Relaxed crystal structures

MoCo3B2 (P6/mmm), relaxed in r2SCAN:
{"group": "P6/mmm", "cell": {"a": 4.724, "c": 2.934}, "sites": [["Mo", "1a", 0, 0, 0], ["Co", "3g", 0.5, 0, 0.5], ["B", "2c", "1/3", "2/3", 0]]}

Ir3HgB2 (P6/mmm), relaxed in r2SCAN:
{"group": "P6/mmm", "cell": {"a": 5.666, "c": 2.85}, "sites": [["Hg", "1a", 0, 0, 0], ["Ir", "3g", 0.5, 0, 0.5], ["B", "2c", "1/3", "2/3", 0]]}

WCo3B2 (P6/mmm), relaxed in r2SCAN:
{"group": "P6/mmm", "cell": {"a": 4.706, "c": 2.941}, "sites": [["W", "1a", 0, 0, 0], ["Co", "3g", 0.5, 0, 0.5], ["B", "2c", "1/3", "2/3", 0]]}

TaFe3B2 (P6/mmm), relaxed in r2SCAN:
{"group": "P6/mmm", "cell": {"a": 4.696, "c": 3.209}, "sites": [["Ta", "1a", 0, 0, 0], ["Fe", "3g", 0.5, 0, 0.5], ["B", "2c", "1/3", "2/3", 0]]}

TaFe3B2 (P6/mmm), no spin, relaxed in r2SCAN:
{"group": "P6/mmm", "cell": {"a": 4.924, "c": 2.792}, "sites": [["Ta", "1a", 0, 0, 0], ["Fe", "3g", 0.5, 0, 0.5], ["B", "2c", "1/3", "2/3", 0]]}
